Relaxed structures from a DFT study of interstitial Si in SiC (F-43m)

They can include metastable forms and reference structures, such as a clean host or a free molecule. Learned potentials proposed many of the starting structures, and made any amorphous part.

A periodic cell (C128Si129, charge +4), relaxed in HSE06:
257
Lattice="-8.6976 8.6976 8.6976 8.6976 -8.6976 8.6976 8.6976 8.6976 -8.6976" pbc="T T T"
C 11.956 5.433 -5.433
C 9.781 7.607 -5.433
C 7.607 9.781 -5.433
Si 6.527 6.543 -4.385
C 3.269 3.271 -3.254
C 9.777 5.426 -3.254
C 5.415 5.457 -3.294
C 7.601 7.603 -3.254
C 5.431 9.792 -3.269
Si 6.523 4.349 -2.389
Si 10.908 4.353 -2.194
Si 4.331 6.541 -2.192
Si 8.735 6.561 -2.212
Si 6.527 8.734 -2.194
Si 4.347 10.88 -2.176
Si 2.178 13.045 -2.167
C 3.269 1.095 -1.078
C 9.817 3.241 -1.108
C 5.471 3.297 -1.051
C 7.574 5.4 -1.051
C 3.229 5.457 -1.108
C 5.415 7.643 -1.108
C 9.777 7.603 -1.078
C 3.254 9.792 -1.091
C 1.086 11.961 -1.087
Si 6.523 1.96 0
Si 2.138 2.154 -0.004
Si 10.908 2.154 0.004
Si 4.134 4.349 0
Si 6.523 4.349 0
Si 8.912 4.349 0
Si 2.138 6.543 0.004
Si 6.523 6.738 0
Si 4.328 8.734 0.004
Si 2.17 10.879 0.001
Si -0.001 13.046 0
Si 2.17 15.213 -0.001
C 11.956 -1.084 1.084
C 16.306 -1.088 1.087
C 1.079 1.08 1.092
C 5.415 1.054 1.108
C 9.777 1.094 1.078
C 14.134 1.088 1.086
C 3.229 3.241 1.108
C -1.089 3.26 1.088
C 7.574 3.297 1.051
C 11.963 3.261 1.088
C 1.082 5.436 1.088
C 5.471 5.4 1.052
C 9.817 5.456 1.108
C 3.269 7.603 1.078
C 7.631 7.643 1.108
C 1.09 9.781 1.084
C 5.435 9.789 1.088
C -1.087 11.958 1.086
C 3.262 11.96 1.086
C 1.086 14.132 1.087
Si 2.168 -0.007 2.175
Si 6.527 -0.037 2.195
Si 10.878 -0.007 2.18
Si 15.222 0.004 2.167
Si 8.735 2.137 2.212
Si -0.009 2.173 2.176
Si 4.331 2.157 2.192
Si 13.056 2.172 2.177
Si -2.175 4.349 2.174
Si 10.908 4.344 2.195
Si 2.138 4.353 2.195
Si -0.01 6.525 2.177
Si 8.715 6.54 2.192
Si 4.311 6.561 2.212
Si 2.168 8.704 2.18
Si 6.519 8.734 2.195
Si 0.001 10.87 2.166
Si 4.346 10.882 2.177
Si 2.178 13.048 2.167
Si 0.002 15.223 2.165
Si 6.523 4.349 2.389
C 7.608 -3.262 3.261
C 5.431 -1.095 3.269
C 9.781 -1.084 3.259
C 14.129 -1.08 3.254
C 3.257 1.083 3.266
C 7.601 1.095 3.254
C 11.956 1.09 3.259
C 5.415 3.241 3.294
C -3.261 3.263 3.261
C 1.079 3.257 3.269
C 9.777 3.271 3.254
C -1.088 5.434 3.261
C 3.269 5.426 3.254
C 7.631 5.457 3.294
C -3.259 7.613 3.265
C 1.09 7.607 3.259
C 5.445 7.603 3.254
C -1.083 9.778 3.254
C 3.264 9.782 3.259
C 1.094 11.955 3.254
C -1.087 14.134 3.257
Si 2.18 -2.169 4.343
Si 10.865 -2.174 4.343
Si 0.005 0.006 4.343
Si 13.045 0.006 4.343
Si -2.174 2.181 4.345
Si -2.176 6.516 4.345
Si 0 8.691 4.343
Si -2.179 10.852 4.312
Si 2.18 10.871 4.343
Si 0.02 13.051 4.313
Si 6.524 -2.182 4.353
Si 4.348 -0.007 4.355
Si 8.702 -0.007 4.355
Si 2.168 2.174 4.355
Si 6.527 2.154 4.385
Si 10.878 2.169 4.355
Si -4.342 4.347 4.353
Si -0.008 4.35 4.353
Si 8.717 4.344 4.385
Si 4.328 4.353 4.385
Si 2.168 6.528 4.355
Si 6.519 6.543 4.385
Si 4.343 8.704 4.355
C 7.61 -5.435 5.437
C 5.436 -3.263 5.437
C 9.777 -3.258 5.429
C 3.258 -1.09 5.439
C 7.607 -1.084 5.433
C 11.955 -1.083 5.432
C 1.084 1.084 5.439
C 5.431 1.08 5.443
C 9.781 1.09 5.433
C -1.089 3.262 5.437
C 3.254 3.257 5.443
C 7.61 3.261 5.441
C 11.956 3.264 5.433
C -3.26 5.435 5.437
C 1.09 5.433 5.433
C 5.435 5.436 5.441
C 9.791 5.44 5.444
C -5.433 7.613 5.439
C -1.083 7.603 5.429
C 3.264 7.607 5.433
C 7.614 7.617 5.444
C -3.253 9.792 5.444
C 1.091 9.78 5.432
C 5.438 9.781 5.433
C -1.067 11.938 5.403
C 3.269 11.955 5.429
Si 10.835 -4.353 6.503
Si 6.523 -4.349 6.524
Si 4.358 -2.172 6.521
Si 8.689 -2.173 6.522
Si 2.18 0.006 6.518
Si 6.524 -0.004 6.531
Si 10.865 0.006 6.523
Si 0.002 2.184 6.521
Si 4.347 2.173 6.532
Si 8.7 2.172 6.533
Si -2.175 4.349 6.524
Si 2.17 4.35 6.531
Si 6.523 4.349 6.536
Si -4.351 6.513 6.521
Si 0.001 6.515 6.522
Si 4.346 6.525 6.533
Si 8.699 6.525 6.532
Si -2.179 8.661 6.503
Si 2.18 8.691 6.523
Si 6.522 8.702 6.531
Si -4.387 10.834 6.486
Si 0.017 10.854 6.506
Si 4.357 10.87 6.522
C 7.61 -7.61 7.612
C 5.437 -5.437 7.609
C 9.78 -5.437 7.61
C 3.266 -3.261 7.61
C 7.609 -3.261 7.609
C 5.436 -1.088 7.612
C 9.777 -1.08 7.606
C -1.087 1.092 7.61
C 3.258 1.084 7.613
C 7.608 1.088 7.611
C -3.263 3.263 7.609
C 1.086 3.262 7.612
C 5.435 3.26 7.612
C -5.436 5.435 7.612
C -1.086 5.435 7.609
C 3.262 5.434 7.611
C 7.611 5.437 7.612
C -7.608 7.613 7.613
C -3.262 7.606 7.61
C 1.094 7.603 7.606
C 5.437 7.609 7.611
C -1.067 9.752 7.59
C 3.269 9.778 7.606
Si 6.523 -6.523 8.698
Si 4.361 -4.349 8.698
Si 8.685 -4.349 8.698
Si 2.21 -2.155 8.693
Si 6.523 -2.175 8.698
Si 0.02 0.036 8.693
Si 4.356 0.004 8.697
Si 8.69 0.004 8.699
Si -2.175 2.187 8.698
Si 2.178 2.181 8.697
Si 6.523 2.175 8.698
Si -4.349 4.349 8.698
Si -0.001 4.349 8.698
Si 4.349 4.349 8.698
Si -2.175 6.511 8.698
Si 2.178 6.516 8.699
Si 6.523 6.523 8.698
Si -4.369 8.661 8.693
Si 0.02 8.661 8.702
Si 4.356 8.693 8.699
Si 8.69 8.693 8.697
C 5.437 -3.261 9.786
C 3.269 -1.08 9.789
C 7.61 -1.088 9.783
C 1.094 1.094 9.789
C 5.437 1.088 9.784
C -1.087 3.263 9.786
C 3.262 3.263 9.784
C -3.263 5.435 9.786
C 1.086 5.435 9.783
C 5.435 5.437 9.784
C -5.443 7.603 9.789
C -1.087 7.606 9.785
Si 4.357 -2.173 10.874
Si 2.18 0.006 10.873
Si 6.522 -0.004 10.865
Si 0.001 2.182 10.874
Si 4.346 2.172 10.862
Si -2.175 4.349 10.872
Si 2.17 4.347 10.865
Si 6.523 4.349 10.86
Si -4.351 6.515 10.874
Si 0.002 6.513 10.874
Si 4.347 6.525 10.864
C 3.269 -3.258 11.966
C 1.091 -1.083 11.964
C -1.083 1.094 11.966
C 3.264 1.09 11.962
C -3.26 3.262 11.959
C 1.09 3.264 11.963
C 5.435 3.261 11.955
C 3.254 5.44 11.952
Si 4.343 -0.007 13.04
Si 2.168 2.169 13.04
Si -4.342 4.35 13.043
Si -0.008 4.347 13.043
Si 4.328 4.344 13.01
Si 2.18 -2.174 13.053
Si 0 0.006 13.053
Si -2.176 2.182 13.051
C 1.09 1.09 14.137
Si 2.168 -0.007 15.216
Si -0.01 2.172 15.219

A periodic cell (C128Si129, charge +2, net moment 2 μB), relaxed in r2SCAN:
257
Lattice="-8.7134 8.7134 8.7134 8.7134 -8.7134 8.7134 8.7134 8.7134 -8.7134" pbc="T T T"
Si 4.358 4.358 -4.357
Si 8.713 4.345 -4.346
Si 6.53 6.531 -4.349
C 11.983 3.265 -3.266
C 5.444 5.444 -3.266
C 9.803 5.446 -3.272
C 7.624 7.625 -3.273
C 5.446 9.804 -3.272
C 3.265 11.984 -3.266
Si 4.385 2.2 -2.194
Si 8.714 2.175 -2.175
Si 13.063 2.179 -2.173
Si 2.199 4.385 -2.194
Si 6.544 4.362 -2.181
Si 10.892 4.356 -2.179
Si 4.362 6.545 -2.181
Si 8.716 6.536 -2.182
Si 2.175 8.715 -2.175
Si 6.536 8.716 -2.182
Si 4.356 10.893 -2.179
Si 2.178 13.063 -2.173
C 3.296 1.113 -1.079
C 7.624 1.087 -1.087
C 11.979 1.088 -1.088
C 1.113 3.295 -1.079
C 5.455 3.279 -1.087
C 9.803 3.267 -1.091
C 3.278 5.456 -1.088
C 7.629 5.45 -1.093
C 1.087 7.624 -1.087
C 5.45 7.629 -1.092
C 3.267 9.804 -1.091
C 1.088 11.98 -1.088
Si 0.757 0.758 -0.431
Si 4.38 0 0.007
Si 8.713 0 0.002
Si 13.046 -0.001 0.007
Si 6.542 2.18 0
Si 10.887 2.18 0.001
Si 2.353 2.352 0.035
Si 0 4.379 0.007
Si 4.409 4.409 -0.001
Si 8.715 4.358 -0.004
Si 2.18 6.542 0
Si 6.55 6.55 -0.005
Si -0.001 8.713 0.002
Si 4.357 8.716 -0.004
Si 2.18 10.888 0.001
Si -0.002 13.046 0.007
C 3.267 -1.078 1.089
C 7.623 -1.09 1.089
C 11.974 -1.096 1.095
C 5.451 1.095 1.095
C 9.802 1.089 1.089
C 14.158 1.078 1.089
C -1.079 3.267 1.089
C 7.627 3.268 1.087
C 11.982 3.265 1.088
C 3.361 3.361 1.137
C 9.805 5.444 1.085
C 1.094 5.451 1.095
C 5.474 5.475 1.093
C -1.09 7.623 1.089
C 3.268 7.627 1.087
C 7.63 7.631 1.088
C 1.089 9.802 1.089
C 5.444 9.805 1.085
C -1.096 11.975 1.095
C 3.265 11.983 1.088
C 1.077 14.159 1.089
C 1.248 1.249 1.181
Si 4.363 -2.182 2.184
Si 8.712 -2.177 2.177
Si 13.035 -2.188 2.203
Si 2.216 0.008 2.206
Si 6.54 -0.002 2.182
Si 10.885 0.002 2.182
Si 15.209 -0.009 2.206
Si 0.008 2.217 2.206
Si 4.39 2.187 2.203
Si 8.713 2.177 2.177
Si 13.062 2.181 2.184
Si -2.182 4.363 2.184
Si 2.187 4.39 2.203
Si 6.544 4.358 2.174
Si 10.891 4.356 2.176
Si -0.003 6.54 2.182
Si 4.358 6.544 2.174
Si 8.715 6.532 2.167
Si -2.178 8.713 2.177
Si 2.176 8.713 2.177
Si 6.532 8.716 2.167
Si 0.001 10.885 2.182
Si 4.356 10.891 2.175
Si -2.188 13.036 2.203
Si 2.18 13.063 2.184
Si -0.009 15.21 2.206
C 1.081 -1.082 3.246
C -1.083 1.081 3.246
C 7.621 -3.267 3.266
C 11.963 -3.276 3.279
C 5.447 -1.09 3.269
C 9.799 -1.089 3.268
C 14.137 -1.099 3.284
C 3.289 1.098 3.284
C 7.626 1.088 3.268
C 11.978 1.089 3.269
C 1.098 3.289 3.284
C 5.463 3.275 3.279
C 9.804 3.266 3.266
C -1.09 5.447 3.269
C 7.629 5.442 3.261
C 3.275 5.463 3.279
C -3.267 7.622 3.266
C 1.088 7.626 3.268
C 5.442 7.63 3.261
C -1.09 9.8 3.268
C 3.265 9.804 3.266
C -3.276 11.963 3.279
C 1.089 11.979 3.269
C -1.099 14.137 3.284
Si 8.717 -4.344 4.345
Si 8.708 4.343 4.345
Si 6.517 6.518 4.322
Si -4.345 8.717 4.344
Si 4.343 8.709 4.344
Si 4.357 -4.358 4.358
Si 2.178 -2.179 4.353
Si 6.536 -2.179 4.359
Si 10.884 -2.174 4.36
Si -0.001 0 4.354
Si 4.368 -0.001 4.367
Si 8.713 0 4.358
Si 13.058 0 4.367
Si -2.18 2.179 4.353
Si 2.182 2.182 4.365
Si 6.541 2.173 4.36
Si 10.889 2.178 4.359
Si -4.358 4.357 4.358
Si -0.002 4.368 4.367
Si 4.354 4.354 4.356
Si -2.179 6.536 4.359
Si 2.172 6.541 4.36
Si -0.001 8.713 4.358
Si -2.174 10.885 4.36
Si 2.178 10.89 4.359
C 7.619 -5.44 5.44
C 5.447 -3.271 5.447
C 9.798 -3.265 5.447
C 3.266 -1.091 5.441
C 7.624 -1.09 5.447
C 1.087 1.088 5.44
C 9.801 1.089 5.447
C -1.091 3.267 5.441
C 3.268 3.268 5.448
C 7.627 3.264 5.447
C -3.272 5.447 5.447
C 5.443 5.444 5.442
C 9.806 5.439 5.44
C -5.44 7.62 5.44
C -1.09 7.624 5.447
C 3.264 7.627 5.446
C 7.616 7.617 5.396
C -3.265 9.799 5.446
C 1.089 9.802 5.447
C 5.438 9.806 5.44
C 11.973 -1.088 5.451
C 5.452 1.087 5.451
C 1.087 5.452 5.451
C -1.089 11.974 5.451
Si 6.534 -4.351 6.541
Si 4.356 -2.18 6.534
Si 8.711 -2.174 6.537
Si 2.176 -0.004 6.531
Si 6.537 -0.002 6.538
Si -0.004 2.176 6.531
Si 4.35 2.168 6.532
Si 8.714 2.173 6.537
Si 6.513 4.328 6.52
Si -2.18 4.356 6.534
Si 2.167 4.351 6.532
Si -4.351 6.534 6.541
Si -0.002 6.538 6.538
Si 4.327 6.513 6.519
Si 8.664 6.483 6.46
Si -2.174 8.712 6.537
Si 2.172 8.714 6.537
Si 6.482 8.664 6.46
C 5.46 -5.461 7.626
C 3.272 -3.273 7.622
C 7.624 -3.267 7.626
C 1.09 -1.091 7.621
C 5.445 -1.091 7.622
C -1.091 1.09 7.621
C 3.262 1.083 7.621
C 7.625 1.088 7.626
C -3.274 3.272 7.622
C 1.083 3.262 7.621
C 5.433 3.257 7.626
C -1.092 5.445 7.622
C 3.256 5.434 7.626
C 7.598 5.417 7.634
C -5.462 5.461 7.626
C -3.267 7.624 7.626
C 1.088 7.625 7.626
C 5.416 7.599 7.634
C 7.65 9.775 7.633
Si 7.954 7.955 8.282
Si 6.525 -6.526 8.747
Si 4.357 -4.359 8.716
Si 2.18 -2.181 8.709
Si 6.532 -2.175 8.715
Si -0.001 0 8.708
Si 4.355 -0.003 8.709
Si -2.181 2.18 8.709
Si 2.162 2.162 8.708
Si 6.532 2.17 8.713
Si 4.303 4.303 8.712
Si -4.359 4.358 8.716
Si -0.004 4.355 8.709
Si 6.359 6.36 8.748
Si -6.527 6.526 8.747
Si -2.176 6.532 8.715
Si 2.169 6.532 8.713
C 5.447 -3.27 9.802
C 3.268 -1.093 9.799
C 1.081 1.082 9.801
C 5.444 1.085 9.8
C 3.238 3.238 9.807
C -1.093 3.269 9.799
C -3.27 5.447 9.802
C 1.085 5.444 9.8
C 5.351 5.351 9.85
C 7.463 7.464 9.894
Si 4.356 -2.179 10.889
Si 2.18 -0.003 10.881
Si -0.004 2.18 10.881
Si 4.354 2.168 10.887
Si -2.179 4.357 10.889
Si 2.168 4.355 10.887
C 5.445 -5.446 11.978
C 3.267 -3.269 11.98
C 1.093 -1.094 11.973
C -1.095 1.093 11.973
C 3.27 1.083 11.975
C -3.269 3.268 11.98
C 1.082 3.27 11.975
C -5.447 5.446 11.978
Si -0.001 -0.001 13.026
Si 2.194 2.195 13.035
Si 2.179 -2.18 13.056
Si -2.181 2.18 13.056
C 1.095 1.096 14.11
C 3.269 3.269 14.156
Si 2.229 0.048 15.173
Si 0.047 2.229 15.173
C 1.061 -1.062 16.347

A periodic cell (C128Si129, charge +2), relaxed in r2SCAN:
257
Lattice="-8.7134 8.7134 8.7134 8.7134 -8.7134 8.7134 8.7134 8.7134 -8.7134" pbc="T T T"
Si 8.692 6.535 -6.511
Si 6.535 8.719 -6.535
C 7.616 5.443 -5.437
C 5.449 7.623 -5.45
Si 4.358 4.363 -4.358
Si 8.712 4.356 -4.351
Si 6.531 6.536 -4.351
Si 4.358 8.709 -4.358
C 3.268 3.272 -3.268
C 7.622 3.267 -3.265
C 11.979 3.269 -3.267
C 5.444 5.447 -3.266
C 9.801 5.446 -3.267
C 3.268 7.623 -3.269
C 7.625 7.623 -3.267
C 5.453 9.796 -3.27
C 3.287 11.941 -3.287
Si 4.369 2.201 -2.183
Si 8.718 2.181 -2.179
Si 13.064 2.182 -2.177
Si 2.178 4.364 -2.178
Si 6.537 4.362 -2.179
Si 10.891 4.357 -2.179
Si 4.356 6.535 -2.178
Si 8.713 6.535 -2.178
Si 2.179 8.706 -2.179
Si 6.538 8.709 -2.178
Si 4.372 10.86 -2.174
Si 2.192 12.888 -2.192
C 3.288 1.123 -1.06
C 7.63 1.095 -1.086
C 1.088 3.268 -1.088
C 5.451 3.274 -1.086
C 9.803 3.268 -1.09
C 3.267 5.447 -1.088
C 7.624 5.447 -1.09
C 1.088 7.624 -1.088
C 5.445 7.624 -1.09
C 3.268 9.797 -1.088
C 1.075 11.954 -1.076
Si -0.021 0.021 0.021
Si 4.366 0.017 0.017
Si 8.718 0.002 0.003
Si 13.064 0.001 0.002
Si 2.178 2.202 0.021
Si 6.54 2.182 0.001
Si 10.891 2.175 -0.005
Si -0.002 4.362 0.002
Si 4.357 4.362 0.001
Si 8.71 4.356 -0.007
Si 2.178 6.535 0
Si 6.532 6.534 -0.004
Si -0.003 8.708 0.003
Si 4.357 8.707 0.003
Si 2.183 10.861 0.017
Si -0.017 13.061 0.017
C 3.288 -1.06 1.123
C 7.63 -1.086 1.095
C 1.094 1.08 1.08
C 5.452 1.092 1.092
C 9.804 1.092 1.092
C 14.16 1.088 1.088
C -1.088 3.266 1.088
C 3.27 3.277 1.097
C 7.626 3.269 1.09
C 11.983 3.26 1.083
C 1.09 5.446 1.088
C 5.446 5.448 1.091
C 9.801 5.445 1.083
C -1.093 7.622 1.092
C 3.266 7.623 1.089
C 7.618 7.628 1.083
C 1.085 9.796 1.095
C 5.443 9.804 1.087
C -1.093 11.974 1.092
C 3.258 11.979 1.086
C 1.06 14.138 1.123
C -1.08 16.332 1.08
Si 10.887 4.341 2.147
Si 8.697 6.53 2.148
Si 4.369 -2.183 2.201
Si 8.718 -2.18 2.181
Si 13.064 -2.177 2.182
Si 2.178 0.021 2.203
Si 6.54 0.001 2.182
Si 10.891 -0.005 2.175
Si -0.006 2.178 2.179
Si 4.356 2.181 2.182
Si 8.708 2.175 2.175
Si 13.071 2.176 2.176
Si -2.176 4.356 2.176
Si 2.177 4.363 2.182
Si 6.531 4.354 2.171
Si 0.004 6.536 2.175
Si 4.351 6.535 2.176
Si -2.176 8.718 2.176
Si 2.179 8.709 2.181
Si 6.531 8.714 2.173
Si -0.001 10.886 2.182
Si 4.359 10.885 2.182
Si -2.182 13.07 2.182
Si 2.183 13.057 2.201
C 3.268 -3.268 3.272
C 7.622 -3.265 3.267
C 11.979 -3.267 3.269
C 1.088 -1.088 3.269
C 5.451 -1.087 3.274
C 9.803 -1.09 3.268
C -1.088 1.088 3.266
C 3.27 1.097 3.277
C 7.626 1.09 3.27
C 11.983 1.083 3.261
C -3.27 3.269 3.27
C 1.089 3.264 3.264
C 5.449 3.269 3.27
C 9.805 3.277 3.278
C -1.083 5.443 3.261
C 3.266 5.447 3.269
C 7.627 5.454 3.266
C -3.278 7.621 3.278
C 1.089 7.623 3.268
C 5.439 7.627 3.262
C -1.091 9.8 3.27
C 3.265 9.804 3.267
C -3.27 11.978 3.27
C 1.086 11.975 3.274
Si 10.887 2.147 4.341
Si 8.669 4.338 4.339
Si -2.148 6.54 4.341
Si 6.512 6.53 4.344
Si -4.339 8.757 4.339
Si 4.358 -4.358 4.363
Si 8.712 -4.351 4.356
Si 2.178 -2.178 4.364
Si 6.537 -2.179 4.362
Si 10.891 -2.179 4.357
Si -0.002 0.001 4.363
Si 4.357 0.001 4.362
Si 8.71 -0.007 4.356
Si -2.176 2.176 4.356
Si 2.177 2.182 4.363
Si 6.531 2.171 4.354
Si -4.358 4.358 4.358
Si 0.004 4.355 4.356
Si 4.35 4.355 4.356
Si 2.178 6.535 4.357
Si 0.006 8.716 4.356
Si 4.351 8.715 4.356
Si -2.172 10.895 4.354
Si 2.178 10.889 4.362
C 7.616 -5.437 5.444
C 5.444 -3.266 5.447
C 9.801 -3.267 5.446
C 3.267 -1.089 5.447
C 7.624 -1.091 5.448
C 1.09 1.088 5.447
C 5.446 1.091 5.448
C 9.801 1.083 5.445
C -1.083 3.26 5.444
C 3.266 3.269 5.448
C -3.228 5.426 5.426
C 1.09 5.445 5.445
C 5.441 5.445 5.446
C -1.084 7.626 5.445
C 3.266 7.625 5.446
C 7.59 7.653 5.425
C 1.09 9.802 5.448
C 5.436 9.81 5.444
C 7.627 3.266 5.455
C 9.79 5.475 5.476
C -5.476 7.637 5.476
C -3.266 9.799 5.455
Si 8.692 -6.511 6.535
Si 6.531 -4.351 6.536
Si 4.356 -2.178 6.535
Si 8.713 -2.179 6.536
Si 2.178 0 6.535
Si 6.532 -0.005 6.534
Si 8.697 2.148 6.531
Si 0.004 2.175 6.536
Si 4.351 2.176 6.535
Si -2.148 4.341 6.54
Si 6.512 4.344 6.531
Si 2.178 4.357 6.535
Si -6.498 6.497 6.498
Si -4.175 6.521 6.521
Si 0.007 6.534 6.534
Si 4.349 6.535 6.536
Si 8.502 6.504 6.504
Si -2.148 8.73 6.531
Si 2.178 8.713 6.536
Si 6.511 8.734 6.535
Si -6.505 8.925 6.505
C 5.449 -5.45 7.624
C 3.268 -3.269 7.623
C 7.625 -3.267 7.623
C 1.088 -1.088 7.624
C 5.445 -1.09 7.624
C -1.093 1.092 7.622
C 3.266 1.089 7.623
C 7.618 1.082 7.628
C -3.278 3.277 7.622
C 1.089 3.268 7.623
C 5.439 3.262 7.627
C -1.084 5.445 7.626
C 3.266 5.446 7.625
C -5.476 5.475 7.637
C -7.569 7.569 7.569
C -3.241 7.638 7.638
C 1.089 7.625 7.625
C 5.445 7.625 7.625
C 3.266 9.801 7.623
C 7.59 5.425 7.653
Si 6.535 -6.535 8.719
Si 4.358 -4.358 8.709
Si 2.179 -2.18 8.706
Si 6.538 -2.178 8.709
Si -0.003 0.002 8.709
Si 4.357 0.003 8.707
Si -2.176 2.175 8.718
Si 2.179 2.181 8.709
Si 6.531 2.173 8.715
Si 0.006 4.356 8.716
Si 4.351 4.356 8.715
Si -2.148 6.53 8.73
Si 2.178 6.535 8.713
Si 6.511 6.535 8.734
Si -4.339 4.339 8.757
Si -6.505 6.504 8.925
C 5.452 -3.27 9.796
C 3.268 -1.088 9.797
C 1.085 1.095 9.796
C 5.443 1.087 9.804
C -1.091 3.269 9.801
C 3.265 3.267 9.804
C 1.09 5.447 9.802
C 5.436 5.443 9.811
C -3.266 5.454 9.799
C 3.266 7.623 9.802
Si 4.372 -2.174 10.861
Si 2.183 0.016 10.862
Si -0.001 2.182 10.886
Si 4.359 2.182 10.885
Si -2.172 4.354 10.895
Si 2.178 4.362 10.889
C 3.287 -3.288 11.941
C 1.075 -1.076 11.954
C -1.093 1.092 11.975
C 3.258 1.086 11.979
C -3.27 3.269 11.978
C 1.086 3.274 11.975
Si 2.192 -2.192 12.888
Si -0.017 0.017 13.061
Si -2.182 2.182 13.07
Si 2.182 2.201 13.057
C 1.06 1.123 14.139
C -1.08 1.08 16.332
